Relaxed structures from a DFT study of Sn(NMe2)4 adsorbed on a free monolayer of MoS2, with one top S in 16 missing

They can include metastable forms and reference structures, such as a clean host or a free molecule. Learned potentials proposed many of the starting structures, and made any amorphous part.

A slab (C8H24Mo16N4S31Sn), relaxed in r2SCAN+rVV10 with the first atom held:
84
Lattice="12.6927 0 0 -6.3464 10.9922 0 0 0 27" pbc="T T F"
S 1.587 0.916 5.052
S 6.331 9.182 5.003
S 4.744 0.935 5.098
S 7.912 0.935 5.099
S 11.073 0.918 5.05
S -0.016 3.68 5.075
S 3.166 3.678 5.093
S 6.327 3.681 5.1
S 9.492 3.678 5.088
S -1.607 6.436 5.079
S 1.572 6.433 5.08
S 4.764 6.427 5.055
S 7.893 6.428 5.053
S -3.199 9.202 5.057
S -0.016 9.189 5.093
S 3.163 9.2 5.054
Mo -0.016 1.817 6.606
Mo 3.15 1.839 6.646
Mo 9.507 1.841 6.642
Mo -1.61 4.597 6.63
Mo 1.574 4.596 6.634
Mo 4.749 4.61 6.647
Mo 7.91 4.608 6.643
Mo -3.219 7.364 6.612
Mo -0.017 7.352 6.636
Mo 3.183 7.363 6.612
Mo 6.327 7.404 6.569
Mo -4.825 10.071 6.574
Mo -1.614 10.097 6.646
Mo 1.582 10.096 6.646
Mo 4.79 10.069 6.568
Mo 6.328 1.851 6.655
S 1.525 0.865 8.17
S 4.731 0.931 8.202
S 7.924 0.93 8.208
S 11.133 0.868 8.163
S -0.021 3.659 8.164
S 3.151 3.683 8.201
S 6.329 3.693 8.208
S 9.507 3.685 8.196
S -1.625 6.441 8.176
S 1.588 6.44 8.177
S 4.782 6.508 8.167
S 7.875 6.501 8.162
S -3.272 9.18 8.168
S -0.015 9.174 8.199
S 3.244 9.177 8.167
H 6.886 8.893 9.511
H 5.997 10.267 10.18
C 6.435 9.299 10.43
H 5.618 8.615 10.711
H -0.929 10.72 10.697
H 5.033 2.13 10.77
H 1.532 3.138 10.88
H -0.173 3.512 11.103
H -4.104 7.732 11.057
H -2.236 9.607 11.114
N 3.628 0.659 11.269
C -1.767 10.556 11.387
N 0.341 1.534 11.536
C 4.271 1.934 11.538
H 3.554 2.755 11.504
C 0.669 2.95 11.523
N -5.306 9.429 11.502
H 10.956 1.785 11.65
C -4.685 8.179 11.88
Sn 1.803 0.207 12.077
H 11.542 0.228 12.25
C 11.764 1.297 12.211
H 7.244 7.443 12.17
H -1.341 10.455 12.399
H 4.786 1.968 12.511
H 0.873 3.371 12.522
H -4.02 8.325 12.733
H -0.959 1.69 13.24
N -4.241 10.797 14.056
H 3.84 0.969 14.225
H 6.689 9.677 14.208
C 3.015 0.609 14.842
C -5.341 10.274 14.839
H 0.403 0.068 15.323
H 2.534 1.484 15.311
H -4.961 9.62 15.637
H 3.448 0.008 15.653

A slab (C8H24Mo16N4S31Sn), relaxed in r2SCAN+rVV10 with the first atom held:
84
Lattice="12.6927 0 0 -6.3464 10.9922 0 0 0 27" pbc="T T F"
S 1.587 0.916 5.052
S 4.75 0.938 5.099
S 7.93 0.928 5.141
S 11.111 0.938 5.104
S -0.018 3.645 5.104
S 3.185 3.646 5.098
S 6.348 3.664 5.146
S -1.602 6.404 5.141
S 1.584 6.409 5.125
S 4.766 6.409 5.136
S 7.931 6.409 5.15
S -3.2 9.155 5.102
S -0.007 9.162 5.122
S 3.172 9.162 5.125
S 6.366 9.155 5.101
S 9.515 3.664 5.152
Mo 0.048 1.802 6.62
Mo 3.128 1.805 6.618
Mo -4.762 10.131 6.619
Mo 6.328 1.831 6.694
Mo 9.528 1.832 6.696
Mo 1.585 4.548 6.657
Mo -1.583 4.567 6.697
Mo 4.752 4.571 6.687
Mo 7.931 4.58 6.707
Mo -3.183 7.339 6.695
Mo -0.008 7.326 6.678
Mo 3.174 7.326 6.682
Mo 6.349 7.337 6.692
Mo -1.619 10.093 6.656
Mo 1.582 10.081 6.681
Mo 4.783 10.091 6.657
S 4.67 0.909 8.217
S 7.927 0.91 8.249
S 11.188 0.911 8.214
S 0.047 3.59 8.216
S 3.133 3.597 8.21
S 6.328 3.66 8.247
S -1.584 6.415 8.247
S 1.582 6.392 8.222
S 4.752 6.413 8.245
S -3.216 9.24 8.217
S -0.023 9.173 8.213
S 3.187 9.171 8.222
S 6.38 9.23 8.209
S 9.525 3.658 8.26
S 7.929 6.424 8.258
H 1.234 0.447 9.696
H 2.362 1.734 10.123
C 1.723 0.954 10.54
H -0.561 8.031 10.74
H 1.305 9.584 10.792
H 6.794 2.112 10.929
H 0.924 1.44 11.127
H -2.193 8.608 11.086
H -5.056 9.297 11.126
H 6.274 3.777 11.167
N 2.493 0.025 11.328
N -0.676 10.054 11.278
N 4.766 2.352 11.438
C -1.149 8.683 11.399
H 7.442 0.177 11.541
C 6.162 2.755 11.546
H 3.985 4.292 11.558
C 0.745 10.138 11.561
C -4.652 9.959 11.906
Sn 4.341 0.425 12.009
H 2.856 3.02 12.038
C 3.902 3.333 12.085
H -1.058 8.281 12.422
H 1.022 9.699 12.533
H -5.511 10.358 12.47
H 6.548 2.75 12.579
H -4.06 9.355 12.596
H 4.158 3.515 13.141
N 4.138 0.057 14.009
H 2.23 0.92 14.062
H -0.28 10.269 14.263
C 3.072 0.72 14.729
C -1.055 10.779 14.838
H 3.381 1.675 15.184
H 5.738 0.694 15.279
H 2.704 0.078 15.542
H -1.332 10.12 15.673

A slab (C8H24Mo16N4S31Sn), relaxed in r2SCAN+rVV10 with the first atom held:
84
Lattice="12.6927 0 0 -6.3464 10.9922 0 0 0 27" pbc="T T F"
S 1.587 0.916 5.052
S 4.755 0.938 5.106
S 7.931 0.927 5.15
S 11.113 0.939 5.108
S -0.015 3.647 5.108
S 3.19 3.648 5.103
S -1.594 6.405 5.145
S 1.588 6.409 5.132
S 4.77 6.407 5.144
S -3.194 9.153 5.106
S 0 9.162 5.133
S 3.175 9.162 5.134
S 6.369 9.158 5.104
S 6.349 3.663 5.159
S 9.515 3.666 5.158
S 7.935 6.405 5.154
Mo 0.05 1.803 6.623
Mo 3.126 1.807 6.619
Mo -4.76 10.132 6.621
Mo 6.331 1.832 6.705
Mo 9.533 1.833 6.7
Mo 1.588 4.547 6.662
Mo -1.581 4.569 6.7
Mo 4.754 4.569 6.699
Mo 7.932 4.579 6.717
Mo -3.178 7.335 6.698
Mo -0.004 7.325 6.688
Mo 3.179 7.326 6.689
Mo 6.356 7.34 6.694
Mo -1.615 10.091 6.661
Mo 1.587 10.081 6.692
Mo 4.788 10.092 6.663
S 4.665 0.914 8.218
S 11.193 0.912 8.218
S 0.047 3.593 8.218
S 3.128 3.588 8.216
S 1.588 6.388 8.228
S 4.763 6.42 8.246
S -3.21 9.231 8.215
S -0.022 9.17 8.229
S 3.194 9.171 8.231
S 6.388 9.235 8.216
S 7.935 0.913 8.253
S 6.332 3.658 8.269
S 9.53 3.658 8.266
S -1.581 6.414 8.253
S 7.933 6.426 8.263
H 1.877 0.27 9.782
H 1.542 1.954 10.229
C 1.486 0.921 10.581
H 6.567 0.114 10.669
H 0.423 0.664 10.71
H 3.314 5.636 10.656
H 4.7 4.558 10.8
H 7.364 2.421 11.005
H -1.435 10.687 11.121
C 3.814 4.922 11.324
C 5.787 0.276 11.424
N 5.462 1.692 11.5
H 1.149 4.941 11.454
N 2.914 3.829 11.624
H -3.773 9.676 11.639
N 2.204 0.77 11.823
C 6.634 2.486 11.824
H 6.377 3.539 11.952
C 1.653 4.287 12.179
H 4.138 5.491 12.212
Sn 3.645 2.073 12.346
C -4.178 10.416 12.349
H 0.992 3.44 12.376
H -0.183 10.857 12.375
H -5.213 10.116 12.569
H 7.148 2.147 12.738
H 1.767 4.861 13.113
H -3.605 10.351 13.276
N 3.714 1.758 14.365
H 1.633 1.542 14.5
H 5.776 2.102 14.548
C 2.473 1.892 15.103
C 4.856 2.229 15.121
H 2.262 2.928 15.418
H 4.781 3.289 15.417
H 2.509 1.278 16.014
H 4.961 1.645 16.045

A slab (C8H24Mo16N4S31Sn), relaxed in r2SCAN+rVV10 with the first atom held:
84
Lattice="12.6927 0 0 -6.3464 10.9922 0 0 0 27" pbc="T T F"
S 1.587 0.916 5.052
S -3.192 9.198 5.046
S 6.329 9.175 5.002
S 4.747 0.936 5.104
S 7.912 0.933 5.106
S 11.074 0.915 5.056
S -0.015 3.677 5.077
S 3.166 3.674 5.093
S 6.331 3.675 5.103
S 9.493 3.675 5.091
S -1.602 6.429 5.076
S 1.574 6.43 5.081
S 4.766 6.425 5.055
S 7.893 6.423 5.053
S -0.012 9.188 5.094
S 3.167 9.199 5.059
Mo -0.016 1.817 6.61
Mo 3.15 1.836 6.648
Mo 9.507 1.84 6.647
Mo -1.607 4.593 6.633
Mo 1.575 4.594 6.636
Mo 4.751 4.606 6.644
Mo 7.91 4.607 6.646
Mo -0.015 7.349 6.636
Mo -3.216 7.36 6.603
Mo 3.185 7.36 6.613
Mo 6.33 7.399 6.571
Mo -4.82 10.064 6.563
Mo -1.613 10.094 6.645
Mo 4.794 10.065 6.574
Mo 6.329 1.848 6.664
Mo 1.585 10.093 6.651
S 1.523 0.85 8.162
S 4.73 0.925 8.213
S 7.927 0.927 8.214
S 11.133 0.867 8.165
S -0.017 3.659 8.174
S 3.155 3.685 8.196
S 6.33 3.694 8.212
S 9.507 3.685 8.199
S -1.624 6.439 8.172
S 1.589 6.438 8.178
S 4.784 6.501 8.166
S 7.88 6.507 8.165
S -3.27 9.175 8.154
S -0.015 9.171 8.2
S 3.247 9.173 8.17
H 5.92 10.021 9.94
H -5.235 9.151 10.042
H 5.94 8.313 10.402
C 6.481 9.265 10.515
H 1.456 2.635 10.582
H 3.02 1.809 10.655
H -1.997 8.267 10.694
H -0.889 10.452 10.936
C 2.316 2.408 11.237
H -3.651 8.059 11.283
H 2.802 3.367 11.468
C -2.703 8.564 11.481
N -2.87 10.01 11.471
C -1.601 10.674 11.742
H 4.618 0.764 11.788
N 6.621 9.605 11.911
H 4.755 10.63 12.056
H -2.303 8.181 12.434
N 1.934 1.73 12.454
H 4.735 8.923 12.525
Sn -4.475 10.694 12.543
H 0.015 2.654 12.607
C 5.34 9.839 12.552
H -1.137 10.345 12.686
C 0.926 2.465 13.197
H 1.324 3.441 13.504
H 5.479 10.12 13.598
H 0.641 1.92 14.1
H 7.273 8.485 14.346
N -4.55 10.383 14.547
H 2.878 1.136 14.983
C -4.808 9.05 15.051
H -3.884 8.477 15.236
C 2.665 0.158 15.418
H -2.72 10.647 15.613
H 7.342 9.102 16.005
H 2.182 0.319 16.392

The free adsorbate (C8H24N4Sn), relaxed in r2SCAN+rVV10:
37
C8H24N4Sn
Sn -0.038 -0.034 -0.057
C 2.332 1.789 -0.586
N 1.676 0.557 -0.968
C 2.61 -0.463 -1.4
H 2.847 2.231 -1.451
H 3.09 1.651 0.203
H 1.605 2.522 -0.228
H 2.076 -1.369 -1.692
H 3.345 -0.735 -0.625
H 3.174 -0.113 -2.275
C -0.895 -1.057 2.652
N 0.208 -0.471 1.917
C 0.999 0.428 2.731
H -1.49 -1.699 2
H -1.567 -0.306 3.1
H -0.513 -1.677 3.475
H 1.429 -0.114 3.584
H 1.83 0.838 2.153
H 0.42 1.271 3.143
C -1.35 -1.827 -2.086
N -0.736 -1.783 -0.776
C -0.125 -3.036 -0.389
H -2.143 -2.586 -2.11
H -1.803 -0.863 -2.323
H -0.634 -2.079 -2.886
H -0.886 -3.826 -0.315
H 0.357 -2.942 0.585
H 0.631 -3.386 -1.112
C -1.087 2.519 -1.343
N -1.418 1.37 -0.53
C -2.501 1.624 0.397
H -0.253 2.288 -2.007
H -0.816 3.407 -0.748
H -1.947 2.801 -1.967
H -2.741 0.724 0.968
H -3.408 1.916 -0.149
H -2.279 2.431 1.115
